Relaxed structures: P-1 CaGe2O5(10-1) on P3221 SiO2(10-10)

2 cells of CaGe2O5(10-1) on 3 of SiO2(10-10), with [111] along [1-21-3]; the film is strained by +4.2% and −3.3% in the plane and −1.3% along its normal. The learned potential PET-MAD placed the film on the substrate, for up to three pairs of terminations. DFT then relaxed up to 6 Å on each side of the interface, with the rest of the substrate held and the rest of the film rigid, and the same atoms of each slab alone.

The interface (16 Ca, 32 Ge, 170 O and 45 Si atoms), relaxed in r2SCAN+rVV10:
263
Lattice="4.874 5.3827 0 -9.748 5.3827 0 0 0 53.76" pbc="T T F"
O -5.275 4.505 6.903
O -0.401 4.505 6.903
O -5.275 9.888 6.903
Si -4.905 3.753 8.154
Si -0.031 3.753 8.154
Si -4.905 9.136 8.154
O -0.739 2.419 8.696
O -5.613 7.802 8.696
O -0.739 7.802 8.696
O -3.799 4.196 9.25
O 1.075 4.196 9.25
O -3.799 9.578 9.25
O -7.62 6.56 9.84
O -2.746 6.56 9.84
O 2.128 6.56 9.84
Si -1.279 1.794 10.086
Si -6.153 7.177 10.086
Si -1.279 7.177 10.086
Si -8.588 5.38 10.362
Si -3.714 5.38 10.362
Si 1.16 5.38 10.362
O -0.319 0.599 10.592
O -5.193 5.982 10.592
O -0.319 5.982 10.592
O -1.312 2.972 11.188
O -6.186 8.355 11.188
O -1.312 8.355 11.188
O -8.052 4.76 11.745
O -3.178 4.76 11.745
O 1.696 4.76 11.745
Si -2.255 3.579 12.349
Si 2.619 3.579 12.349
Si -2.255 8.961 12.349
O -3.198 2.396 12.913
O 1.676 2.396 12.913
O -3.198 7.778 12.913
O -6.204 4.193 13.513
O -1.33 4.193 13.513
O 3.544 4.193 13.513
O -0.345 1.19 14.082
O -5.219 6.573 14.082
O -0.345 6.573 14.082
Si 1.132 1.794 14.308
Si -3.742 7.177 14.308
Si 1.132 7.177 14.308
Si -6.179 5.383 14.608
Si -1.305 5.383 14.608
Si 3.569 5.383 14.608
O -7.656 5.987 14.834
O -2.782 5.987 14.834
O 2.092 5.987 14.834
O -3.767 2.984 15.402
O 1.107 2.984 15.402
O -3.767 8.367 15.402
O -5.636 4.779 16
O -0.762 4.779 16
O 4.112 4.779 16
Si -4.701 3.589 16.568
Si 0.173 3.589 16.568
Si -4.701 8.971 16.568
O -0.762 2.398 17.137
O -5.636 7.781 17.137
O -0.762 7.781 17.137
O -3.767 4.193 17.735
O 1.107 4.193 17.735
O -3.767 9.575 17.735
O -7.656 6.573 18.303
O -2.782 6.573 18.303
O 2.092 6.573 18.303
Si -1.305 1.794 18.529
Si -6.179 7.177 18.529
Si -1.305 7.177 18.529
Si -8.616 5.383 18.829
Si -3.742 5.383 18.829
Si 1.132 5.383 18.829
O -0.345 0.604 19.055
O -5.219 5.987 19.055
O -0.345 5.987 19.055
O -1.33 2.984 19.623
O -6.204 8.367 19.623
O -1.33 8.367 19.623
O -8.073 4.779 20.221
O -3.199 4.779 20.221
O 1.675 4.779 20.221
Si -2.264 3.589 20.789
Si 2.61 3.589 20.789
Si -2.264 8.971 20.789
O -3.199 2.398 21.358
O 1.675 2.398 21.358
O -3.199 7.781 21.358
O -6.204 4.193 21.955
O -1.33 4.193 21.955
O 3.544 4.193 21.955
O -0.345 1.19 22.524
O -5.219 6.573 22.524
O -0.345 6.573 22.524
Si 1.132 1.794 22.75
Si -3.742 7.177 22.75
Si 1.132 7.177 22.75
Si -1.311 5.389 23.037
Si -6.172 5.376 23.06
Si 3.58 5.383 23.052
O -7.648 5.994 23.299
O -2.792 5.982 23.265
O 2.104 5.991 23.264
O 1.091 3.03 23.74
O -3.855 2.907 23.918
O -3.723 8.364 23.892
O -5.621 4.769 24.449
O -0.794 4.793 24.429
O 4.198 4.831 24.438
Si 0.225 3.645 24.936
Si -4.749 3.563 25.09
Si -4.563 9.109 25.069
O -0.633 2.485 25.634
O 1.375 4.321 25.81
O -0.934 7.897 25.777
O -5.45 7.975 25.782
O -3.681 4.143 26.181
O -3.65 9.843 26.239
O 2.08 6.731 26.553
O -7.613 6.951 26.788
Si -1.381 2.02 27.007
Si 1.263 5.413 26.975
Si -1.214 7.064 27.148
Si -6.022 7.223 27.078
O -5.36 5.739 27.21
O -0.339 5.732 27.157
Si -8.589 5.751 27.253
Si -3.851 5.173 27.41
O -2.789 6.478 27.37
O -0.399 0.748 27.52
O -1.542 3.107 28.113
O 1.622 4.756 28.343
O -0.932 8.008 28.429
O -5.586 7.914 28.468
O -8.062 5.343 28.773
O -3.891 4.55 28.921
Ca -3.121 8.304 29.189
Ca -0.297 4.284 29.427
Ca 3.24 4.32 29.546
Ge -4.533 3.177 29.929
O 1.127 2.39 29.957
Ca -5.918 6.239 30.23
Ge -8.975 6.015 30.299
O 0.744 6.946 30.411
O -0.992 0.879 30.646
O -6.123 3.81 30.628
O -4.266 9.581 30.616
O -3.868 6.973 30.994
O -1.314 5.603 31.135
O 1.229 4.538 31.215
O -6.263 8.26 31.303
O -3.617 3.997 31.41
Ge 1.729 2.869 31.709
Ge -2.964 5.618 31.701
O -7.97 6.323 31.74
Ge 0.34 5.958 32.046
Ge -4.646 8.677 32.176
Ge -1.295 0.942 32.406
Ge -6.168 3.634 32.423
O -0.727 2.528 32.894
O 1.923 6.466 32.879
O -2.967 8.962 32.907
O -5.711 5.229 32.986
O -0.456 7.58 32.96
O 4.386 4.881 33.058
O 1.771 3.034 33.478
O -3.082 5.733 33.456
O -0.161 5.041 33.565
O -5.042 7.691 33.608
Ca -3.165 3.169 33.77
Ca -8.027 5.739 33.918
Ge 0.164 3.386 34.375
Ge -4.721 6.053 34.393
Ca -1.431 6.366 34.956
Ca -6.305 9.058 34.956
O 0.48 1.748 35.204
O -4.394 4.439 35.204
O -1.48 3.765 35.274
O -6.354 6.456 35.274
O 0.638 7.254 35.687
O -4.236 9.945 35.687
O 3.185 5.92 35.779
O -1.689 8.611 35.779
O 1.135 4.2 35.866
O -3.739 6.891 35.866
Ge 1.528 5.88 36.315
Ge -3.346 8.571 36.315
Ge -0.055 0.783 36.669
Ge -4.929 3.475 36.669
Ge -1.637 3.759 37.023
Ge -6.511 6.451 37.023
O -1.242 5.44 37.471
O -6.116 8.131 37.471
O -3.294 3.718 37.559
O -8.168 6.409 37.559
O -0.747 2.386 37.65
O -5.621 5.077 37.65
O 4.287 5.202 38.135
O 1.373 5.875 38.064
O -0.587 7.893 38.135
O -3.501 8.566 38.064
Ca 1.323 3.274 38.383
Ca -3.551 5.965 38.383
Ge -0.267 6.265 38.951
Ge -5.141 8.956 38.951
Ca -1.859 1.181 39.521
Ca -6.733 3.872 39.521
O 2.966 3.962 39.838
O 0.052 4.636 39.768
O -1.908 6.653 39.838
O -4.822 7.328 39.768
O 0.211 2.068 40.251
O -2.117 3.426 40.343
O -4.663 4.76 40.251
O -6.991 6.117 40.343
O 0.708 7.088 40.431
O -4.166 9.78 40.431
Ge -3.774 3.386 40.879
Ge -8.648 6.077 40.879
Ge -0.482 3.672 41.233
Ge -5.356 6.364 41.233
Ge 2.809 3.957 41.587
Ge -2.065 6.648 41.587
O 3.198 5.648 41.993
O -1.676 8.339 41.993
O 1.156 3.931 42.149
O -3.718 6.622 42.149
O -1.171 5.291 42.249
O -6.045 7.983 42.249
O -3.921 3.316 42.616
O -8.795 6.007 42.616
O -1.061 2.719 42.656
O -5.935 5.411 42.656
Ca 0.936 6.165 42.997
Ca -3.938 8.856 42.997
Ge -0.68 1.101 43.452
Ge -5.554 3.793 43.452
Ca -2.226 4.133 44.166
Ca -7.1 6.825 44.166
O -0.561 7.426 44.224
O -5.435 10.117 44.224
O -2.25 1.444 44.444
O -7.124 4.135 44.444
O 0.463 1.901 44.691
O -4.411 4.592 44.691
O -0.105 4.972 45.148
O -4.979 7.663 45.148
Ge 0.469 3.345 45.712
Ge -4.405 6.036 45.712
O 2.278 3.288 45.797
O -2.596 5.979 45.797
Ge -0.671 6.788 45.87
Ge -5.545 9.479 45.87
Ge -2.176 1.439 46.227
Ge -7.05 4.13 46.227
O -1.165 2.928 46.519
O -6.04 5.619 46.519
O 0.997 6.957 46.681
O -3.877 9.648 46.681
O 3.536 5.435 46.878
O -1.338 8.126 46.878

The strained slab of P-1 CaGe2O5(10-1) alone (16 Ca, 32 Ge and 80 O atoms), relaxed in r2SCAN+rVV10:
128
Lattice="4.874 5.3827 0 -9.748 5.3827 0 0 0 32" pbc="T T F"
O -5.075 4.137 6.909
O -2.564 2.756 7.238
O -7.717 5.657 7.191
Ca -2.458 8.862 7.354
Ca 2.135 5.893 7.655
Ge -4.089 3.263 8.027
O 0.92 2.484 8.256
Ge -8.847 6.011 8.491
Ca -5.888 6.006 8.639
Ca -1.037 3.468 8.737
O 0.655 7.022 8.78
O -4.071 9.588 8.824
O -0.961 0.865 8.922
O -6.063 3.672 9.069
O -3.864 7.047 9.196
O -6.21 8.354 9.319
O 1.141 4.635 9.363
O -1.307 5.679 9.424
O -3.403 4.129 9.516
Ge 1.844 2.965 9.813
Ge -2.942 5.788 9.972
O -7.933 6.432 9.983
Ge 0.314 6.018 10.334
Ge -4.615 8.638 10.274
Ge -1.255 0.886 10.699
Ge -6.207 3.56 10.767
O -0.787 2.557 11.083
O 1.95 6.447 11.136
O -5.677 5.179 11.236
O -0.401 7.562 11.326
O -3.002 8.891 11.268
O -5.308 10.244 11.296
O 1.77 3.142 11.619
O -3.08 5.766 11.707
O -5.131 7.661 11.719
O -0.189 5.038 11.789
Ca -3.158 3.18 12.032
Ca -8.003 5.742 12.112
Ge 0.194 3.41 12.58
Ge -4.734 6.083 12.604
Ca -1.418 6.391 13.174
Ca -6.292 9.083 13.174
O 0.494 1.773 13.421
O -4.38 4.464 13.421
O -1.467 3.79 13.491
O -6.341 6.481 13.491
O 0.652 7.279 13.904
O -4.222 9.97 13.904
O 3.198 5.945 13.996
O -1.676 8.636 13.996
O 1.149 4.224 14.084
O -3.725 6.916 14.084
Ge 1.542 5.905 14.532
Ge -3.332 8.596 14.532
Ge -0.041 0.808 14.887
Ge -4.915 3.5 14.887
Ge -1.624 3.784 15.24
Ge -6.498 6.476 15.24
O -1.229 5.464 15.688
O -6.103 8.156 15.688
O -3.28 3.743 15.776
O -8.154 6.434 15.776
O -0.734 2.411 15.868
O -5.608 5.102 15.868
O 1.386 5.9 16.281
O -3.488 8.591 16.281
O 4.3 5.227 16.352
O -0.574 7.918 16.352
Ca 1.337 3.298 16.6
Ca -3.537 5.99 16.6
Ge -0.254 6.29 17.169
Ge -5.128 8.981 17.169
Ca -1.846 1.206 17.738
Ca -6.72 3.897 17.738
O 0.066 4.661 17.985
O -4.808 7.353 17.985
O 2.979 3.987 18.055
O -1.895 6.678 18.055
O 0.224 2.093 18.469
O -4.65 4.785 18.469
O -2.104 3.451 18.561
O -6.978 6.142 18.561
O 0.721 7.113 18.648
O -4.153 9.805 18.648
Ge -3.76 3.411 19.096
Ge -8.634 6.102 19.096
Ge -0.469 3.697 19.451
Ge -5.343 6.389 19.451
Ge 2.822 3.982 19.805
Ge -2.052 6.673 19.805
O 3.212 5.673 20.21
O -1.662 8.364 20.21
O 1.17 3.956 20.367
O -3.704 6.647 20.367
O -1.157 5.316 20.466
O -6.031 8.007 20.466
O -3.908 3.341 20.834
O -8.782 6.032 20.834
O -1.047 2.744 20.873
O -5.921 5.436 20.873
Ca 0.949 6.189 21.215
Ca -3.925 8.881 21.215
Ge -0.667 1.126 21.67
Ge -5.541 3.818 21.67
Ca -2.212 4.158 22.383
Ca -7.086 6.85 22.383
O -0.547 7.451 22.441
O -5.421 10.142 22.441
O -2.237 1.469 22.661
O -7.111 4.16 22.661
O 0.476 1.926 22.908
O -4.398 4.617 22.908
O -0.091 4.997 23.365
O -4.965 7.688 23.365
Ge 0.482 3.37 23.929
Ge -4.392 6.061 23.929
O 2.292 3.313 24.014
O -2.582 6.004 24.014
Ge -0.657 6.813 24.088
Ge -5.531 9.504 24.088
Ge -2.163 1.464 24.444
Ge -7.037 4.155 24.444
O -1.152 2.953 24.736
O -6.026 5.644 24.736
O 1.01 6.981 24.898
O -3.864 9.673 24.898
O 3.549 5.46 25.096
O -1.325 8.151 25.096

The interface (16 Ca, 32 Ge, 170 O and 45 Si atoms), relaxed in r2SCAN+rVV10:
263
Lattice="4.874 5.3827 0 -9.748 5.3827 0 0 0 53.76" pbc="T T F"
O -3.89 3.945 7.21
O 0.984 3.945 7.21
O -3.89 9.328 7.21
O -6.995 6.143 7.449
O -2.121 6.143 7.449
O 2.753 6.143 7.449
Si -8.28 5.165 7.999
Si -3.406 5.165 7.999
Si 1.468 5.165 7.999
Si -1.035 1.584 8.217
Si -5.91 6.967 8.217
Si -1.035 6.967 8.217
O 0.406 1.032 8.306
O -4.468 6.415 8.306
O 0.406 6.415 8.306
O -1.316 2.802 9.162
O -6.19 8.185 9.162
O -1.316 8.185 9.162
O -7.778 4.863 9.564
O -2.904 4.863 9.564
O 1.97 4.863 9.564
Si -2.238 3.586 10.259
Si 2.636 3.586 10.259
Si -2.238 8.969 10.259
O -3.248 2.47 10.834
O 1.626 2.47 10.834
O -3.248 7.852 10.834
O -6.176 4.16 11.445
O -1.302 4.16 11.445
O 3.572 4.16 11.445
O -0.342 1.18 11.969
O -5.216 6.563 11.969
O -0.342 6.563 11.969
Si 1.129 1.802 12.213
Si -3.745 7.185 12.213
Si 1.129 7.185 12.213
Si -6.179 5.383 12.514
Si -1.305 5.383 12.514
Si 3.569 5.383 12.514
O -7.656 5.987 12.74
O -2.782 5.987 12.74
O 2.092 5.987 12.74
O -3.767 2.984 13.309
O 1.107 2.984 13.309
O -3.767 8.367 13.309
O -5.636 4.779 13.906
O -0.762 4.779 13.906
O 4.112 4.779 13.906
Si -4.701 3.589 14.475
Si 0.173 3.589 14.475
Si -4.701 8.971 14.475
O -0.762 2.398 15.043
O -5.636 7.781 15.043
O -0.762 7.781 15.043
O -3.767 4.193 15.641
O 1.107 4.193 15.641
O -3.767 9.575 15.641
O -7.656 6.573 16.209
O -2.782 6.573 16.209
O 2.092 6.573 16.209
Si -1.305 1.794 16.435
Si -6.179 7.177 16.435
Si -1.305 7.177 16.435
Si -8.616 5.383 16.735
Si -3.742 5.383 16.735
Si 1.132 5.383 16.735
O -0.345 0.604 16.961
O -5.219 5.987 16.961
O -0.345 5.987 16.961
O -1.33 2.984 17.53
O -6.204 8.367 17.53
O -1.33 8.367 17.53
O -8.073 4.779 18.128
O -3.199 4.779 18.128
O 1.675 4.779 18.128
Si -2.264 3.589 18.696
Si 2.61 3.589 18.696
Si -2.264 8.971 18.696
O -3.199 2.398 19.264
O 1.675 2.398 19.264
O -3.199 7.781 19.264
O -6.204 4.193 19.862
O -1.33 4.193 19.862
O 3.544 4.193 19.862
O -0.345 1.19 20.43
O -5.219 6.573 20.43
O -0.345 6.573 20.43
Si 1.132 1.794 20.656
Si -3.742 7.177 20.656
Si 1.132 7.177 20.656
Si -6.179 5.383 20.956
Si -1.305 5.383 20.956
Si 3.569 5.383 20.956
O -7.656 5.987 21.182
O -2.782 5.987 21.182
O 2.092 5.987 21.182
O -3.767 2.984 21.751
O 1.107 2.984 21.751
O -3.767 8.367 21.751
O -5.625 4.772 22.349
O -0.739 4.8 22.348
O 4.083 4.762 22.346
Si -4.734 3.543 22.91
Si 0.179 3.598 22.93
Si -4.721 8.96 22.903
O -0.815 7.708 23.374
O -0.823 2.458 23.495
O -5.613 7.747 23.479
O -3.794 9.62 24.041
O 1.117 4.172 24.11
O -3.886 4.036 24.192
O -2.823 6.408 24.353
O -7.64 6.566 24.613
O 2.035 6.586 24.659
Si -1.377 7.018 24.707
Si -1.389 1.865 24.89
Si -6.172 7.186 24.889
Si -3.755 5.342 25.138
Si -8.695 5.458 25.095
Si 1.145 5.355 25.228
O -0.404 0.667 25.362
O -0.369 5.949 25.361
O -5.231 5.955 25.405
O -1.661 8.206 25.798
O -1.399 2.998 26.028
O -6.161 8.392 25.951
O -8.269 4.756 26.51
O -3.062 5.012 26.548
O 1.759 4.775 26.604
Si -2.363 9.033 26.926
Si 2.503 3.389 27.136
Si -2.196 3.764 27.241
O 1.524 2.17 27.361
O -3.232 2.928 28.063
O -0.996 4.406 28.168
O -1.852 9.031 28.361
O 3.262 3.755 28.556
O -4.592 7.15 28.581
Ca 0.071 1.725 28.86
Ca -4.665 4.499 28.958
Ge -5.961 7.529 29.62
O -0.89 6.616 29.683
Ge -1.183 4.817 29.923
Ca -2.841 7.751 30.019
O 1.958 2.422 30.301
O -0.99 3.044 30.306
Ca 2.037 4.916 30.265
O -2.924 5.092 30.409
O -5.834 5.887 30.385
O -0.798 0.493 30.708
O -3.138 1.743 30.879
O -5.547 3.398 30.879
O -7.977 4.585 30.861
O -5.21 8.359 31.066
Ge 0.003 7.128 31.248
O -0.03 5.169 31.327
Ge -4.712 10.009 31.47
Ge -1.559 2.126 31.783
Ge -6.335 4.814 31.799
Ge 1.781 2.377 32.086
Ge -3.135 5.098 32.184
O -2.64 6.757 32.546
O 0.124 2.351 32.62
O 2.279 4.012 32.575
O -2.237 3.697 32.745
O -4.758 5.163 32.762
O -7.094 6.409 32.757
O -0.068 7.241 33.067
O -2.011 1.122 33.228
O -6.92 3.839 33.229
O -4.893 9.983 33.192
Ca -0.077 4.587 33.529
Ca -4.975 7.362 33.482
Ge -1.643 7.595 34.021
Ge 3.207 4.9 34.071
Ca -3.244 2.51 34.621
Ca -8.118 5.202 34.621
O 1.582 5.291 34.938
O -1.332 5.966 34.868
O -3.292 7.982 34.938
O -6.206 8.657 34.868
O 1.373 2.063 35.443
O -1.174 3.398 35.351
O -3.501 4.755 35.443
O -6.048 6.089 35.351
O 4.197 5.726 35.531
O -0.677 8.418 35.531
Ge -0.284 2.023 35.979
Ge -5.158 4.715 35.979
Ge -1.867 5.001 36.334
Ge -6.741 7.693 36.334
Ge 1.424 5.286 36.687
Ge -3.45 7.977 36.687
O 1.819 6.966 37.135
O -3.055 9.657 37.135
O -0.232 5.244 37.223
O -5.106 7.936 37.223
O 2.315 3.912 37.315
O -2.559 6.604 37.315
O -0.439 2.019 37.728
O -5.313 4.71 37.728
O -2.4 4.037 37.799
O -7.274 6.728 37.799
Ca -0.489 7.491 38.047
Ca -5.363 10.183 38.047
Ge -2.08 2.409 38.616
Ge -6.954 5.1 38.616
Ca 1.203 2.708 39.185
Ca -3.671 5.399 39.185
O 3.114 6.163 39.432
O -1.76 8.854 39.432
O -3.72 2.797 39.502
O -8.594 5.489 39.502
O -1.601 6.286 39.916
O -6.475 8.978 39.916
O 0.945 4.952 40.008
O -3.929 7.644 40.008
O -1.104 3.232 40.095
O -5.978 5.924 40.095
Ge -0.712 4.912 40.544
Ge -5.586 7.604 40.544
Ge 2.579 5.199 40.898
Ge -2.295 7.89 40.898
Ge -3.877 2.792 41.252
Ge -8.752 5.483 41.252
O 1.386 1.792 41.657
O -3.488 4.483 41.657
O 4.218 5.457 41.814
O -0.656 8.149 41.814
O 1.891 6.818 41.913
O -2.983 9.509 41.913
O 2.001 4.246 42.321
O -0.86 4.842 42.281
O -2.873 6.937 42.321
O -5.734 7.534 42.281
Ca -0.876 2.308 42.662
Ca -5.75 5 42.662
Ge -2.493 5.319 43.117
Ge -7.367 8.01 43.117
Ca 0.836 5.66 43.83
Ca -4.038 8.351 43.83
O -2.373 3.569 43.888
O -7.247 6.261 43.888
O 0.812 2.97 44.108
O -4.062 5.662 44.108
O -1.349 6.118 44.355
O -6.223 8.81 44.355
O -1.917 1.115 44.812
O -6.791 3.807 44.812
Ge 3.531 4.871 45.376
Ge -1.343 7.563 45.376
Ge -2.483 2.932 45.535
Ge -7.357 5.623 45.535
O 0.466 7.506 45.461
O -4.408 10.197 45.461
Ge 0.886 2.965 45.891
Ge -3.988 5.657 45.891
O 1.896 4.455 46.184
O -2.978 7.146 46.184
O -0.815 3.1 46.345
O -5.689 5.792 46.345
O -3.15 4.27 46.543
O -8.024 6.962 46.543

The interface (16 Ca, 32 Ge, 170 O and 45 Si atoms), relaxed in r2SCAN+rVV10:
263
Lattice="4.874 5.3827 0 -9.748 5.3827 0 0 0 53.76" pbc="T T F"
O -5.275 4.505 6.84
O -0.401 4.505 6.84
O -5.275 9.888 6.84
Si -4.905 3.753 8.091
Si -0.031 3.753 8.091
Si -4.905 9.136 8.091
O -0.739 2.419 8.633
O -5.613 7.802 8.633
O -0.739 7.802 8.633
O -3.799 4.196 9.187
O 1.075 4.196 9.187
O -3.799 9.578 9.187
O -7.62 6.56 9.777
O -2.746 6.56 9.777
O 2.128 6.56 9.777
Si -1.279 1.794 10.023
Si -6.153 7.177 10.023
Si -1.279 7.177 10.023
Si -8.588 5.38 10.299
Si -3.714 5.38 10.299
Si 1.16 5.38 10.299
O -0.319 0.599 10.529
O -5.193 5.982 10.529
O -0.319 5.982 10.529
O -1.312 2.972 11.125
O -6.186 8.355 11.125
O -1.312 8.355 11.125
O -8.052 4.76 11.682
O -3.178 4.76 11.682
O 1.696 4.76 11.682
Si -2.255 3.579 12.285
Si 2.619 3.579 12.285
Si -2.255 8.961 12.285
O -3.198 2.396 12.85
O 1.676 2.396 12.85
O -3.198 7.778 12.85
O -6.204 4.193 13.45
O -1.33 4.193 13.45
O 3.544 4.193 13.45
O -0.345 1.19 14.019
O -5.219 6.573 14.019
O -0.345 6.573 14.019
Si 1.132 1.794 14.245
Si -3.742 7.177 14.245
Si 1.132 7.177 14.245
Si -6.179 5.383 14.545
Si -1.305 5.383 14.545
Si 3.569 5.383 14.545
O -7.656 5.987 14.771
O -2.782 5.987 14.771
O 2.092 5.987 14.771
O -3.767 2.984 15.339
O 1.107 2.984 15.339
O -3.767 8.367 15.339
O -5.636 4.779 15.937
O -0.762 4.779 15.937
O 4.112 4.779 15.937
Si -4.701 3.589 16.505
Si 0.173 3.589 16.505
Si -4.701 8.971 16.505
O -0.762 2.398 17.073
O -5.636 7.781 17.073
O -0.762 7.781 17.073
O -3.767 4.193 17.671
O 1.107 4.193 17.671
O -3.767 9.575 17.671
O -7.656 6.573 18.24
O -2.782 6.573 18.24
O 2.092 6.573 18.24
Si -1.305 1.794 18.465
Si -6.179 7.177 18.465
Si -1.305 7.177 18.465
Si -8.616 5.383 18.766
Si -3.742 5.383 18.766
Si 1.132 5.383 18.766
O -0.345 0.604 18.991
O -5.219 5.987 18.991
O -0.345 5.987 18.991
O -1.33 2.984 19.56
O -6.204 8.367 19.56
O -1.33 8.367 19.56
O -8.073 4.779 20.158
O -3.199 4.779 20.158
O 1.675 4.779 20.158
Si -2.264 3.589 20.726
Si 2.61 3.589 20.726
Si -2.264 8.971 20.726
O -3.199 2.398 21.294
O 1.675 2.398 21.294
O -3.199 7.781 21.294
O -6.204 4.193 21.892
O -1.33 4.193 21.892
O 3.544 4.193 21.892
O -0.345 1.19 22.461
O -5.219 6.573 22.461
O -0.345 6.573 22.461
Si 1.132 1.794 22.686
Si -3.742 7.177 22.686
Si 1.132 7.177 22.686
Si -6.176 5.383 22.987
Si -1.305 5.386 22.978
Si 3.59 5.378 22.981
O -7.656 5.988 23.203
O -2.783 5.974 23.208
O 2.106 5.988 23.232
O 1.105 2.986 23.763
O -3.713 8.36 23.788
O -3.893 2.882 23.896
O 4.209 4.794 24.33
O -0.729 4.746 24.353
O -5.619 4.81 24.371
Si 0.029 3.427 24.869
Si -4.819 3.589 25.049
Si -4.465 9.154 24.984
O -0.93 2.22 25.296
O -1.061 7.973 25.714
O -8.27 4.57 25.885
O -5.33 8.149 25.867
O 0.991 3.804 26.169
O -3.901 4.16 26.233
O 0.665 6.412 26.53
Si 1.599 5.193 26.55
O 3.121 5.433 26.697
Si -1.044 1.573 26.806
O -1.773 5.571 26.787
Si -0.867 6.898 26.918
O -6.691 6.393 26.977
O 0.431 1.161 27.243
Si -8.047 5.537 27.163
Si -3.242 5.134 27.333
Si -5.434 7.373 27.285
O -4.039 6.545 27.43
O -2.014 2.516 27.602
O -0.828 7.451 28.398
O -5.558 8.529 28.436
O -7.892 4.634 28.527
O -3.161 4.493 28.851
O -5.458 5.612 29.334
O -7.835 7.164 29.279
Ge -2.363 2.926 29.407
O -0.547 3.192 29.366
O 1.497 6.831 29.524
Ge -7.144 5.65 29.765
Ge -0.362 6.801 30.02
Ge 0.932 2.897 30.184
Ge -5.686 8.99 30.154
Ge -4.043 6.053 30.315
O -2.492 6.796 30.26
O 2.324 3.992 30.416
O 4.589 5.158 30.824
O -0.11 5.344 30.931
O -4.938 7.64 31.018
O -0.43 8.249 31.023
O -2.554 3.131 31.264
O -7.421 5.452 31.464
Ca 2.151 5.917 31.673
O 0.548 2.266 31.756
O -4.225 5.181 31.808
Ca -2.577 8.374 31.915
Ge -4.13 3.39 32.364
Ge -9.123 5.924 32.422
Ca -0.93 3.975 32.606
Ca -5.837 6.317 33.056
O -0.994 0.916 33.237
O 1.05 7.165 33.199
O -3.849 9.751 33.208
O -5.783 3.826 33.279
O 1.141 4.54 33.619
O -1.173 6.008 33.749
O -3.726 7.222 33.681
O -6.068 8.553 33.767
O -3.123 4.162 33.87
O -8.098 6.814 33.899
Ge 2.006 3.152 34.287
Ge -2.818 5.851 34.308
Ge 0.478 6.141 34.649
Ge -4.396 8.832 34.649
Ge -1.105 1.042 35.003
Ge -5.979 3.734 35.003
O -0.71 2.723 35.451
O -5.584 5.414 35.451
O 2.113 6.384 35.539
O -2.761 9.075 35.539
O -0.215 7.743 35.63
O -5.089 10.435 35.63
O 1.905 3.158 36.044
O -2.969 5.85 36.044
O -0.055 5.176 36.115
O -4.929 7.868 36.115
Ca -3.018 3.248 36.363
Ca -7.892 5.939 36.363
Ge 0.265 3.548 36.931
Ge -4.609 6.239 36.931
Ca -1.327 6.538 37.501
Ca -6.201 9.23 37.501
O 0.585 1.92 37.748
O -4.289 4.611 37.748
O -1.376 3.937 37.818
O -6.25 6.628 37.818
O 0.743 7.426 38.231
O -4.131 10.117 38.231
O 3.289 6.092 38.323
O -1.585 8.783 38.323
O 1.24 4.372 38.411
O -3.634 7.063 38.411
Ge 1.633 6.052 38.859
Ge -3.241 8.743 38.859
Ge 0.05 0.955 39.214
Ge -4.824 3.647 39.214
Ge -1.533 3.931 39.567
Ge -6.407 6.623 39.567
O -1.138 5.612 40.016
O -6.012 8.303 40.016
O -3.189 3.89 40.103
O -8.063 6.581 40.103
O -0.642 2.558 40.195
O -5.516 5.249 40.195
O 1.478 6.047 40.608
O -3.396 8.738 40.608
O 4.391 5.374 40.679
O -0.483 8.065 40.679
Ca 1.428 3.446 40.927
Ca -3.446 6.137 40.927
Ge -0.163 6.437 41.496
Ge -5.037 9.128 41.496
Ca -1.735 1.355 42.057
Ca -6.609 4.047 42.057
O 0.221 4.832 42.339
O -4.653 7.523 42.339
O 3.078 4.018 42.388
O -1.796 6.709 42.388
O 0.423 2.281 42.788
O -4.451 4.973 42.788
O -1.929 3.548 42.919
O -6.803 6.24 42.919
O 0.806 7.309 42.956
O -4.068 10.001 42.956
Ge -3.603 3.575 43.418
Ge -8.477 6.266 43.418
Ge -0.278 3.85 43.784
Ge -5.152 6.542 43.784
Ge 2.953 4.115 44.134
Ge -1.921 6.806 44.134
O 3.305 5.864 44.307
O -1.569 8.555 44.307
O 1.324 4.182 44.741
O -3.55 6.873 44.741
O -1.055 5.423 44.828
O -5.929 8.114 44.828
O -0.723 2.851 45.245
O -3.794 3.581 45.163
O -5.597 5.542 45.245
O -8.668 6.272 45.163
Ca 1.003 6.484 45.564
Ca -3.871 9.175 45.564
Ge -0.837 1.083 45.903
Ge -5.711 3.774 45.903
Ca -2.106 3.931 46.514
Ca -6.98 6.623 46.514
O 4.348 4.929 46.652
O -0.526 7.62 46.652
O -2.155 1.744 46.906
O -7.029 4.435 46.906
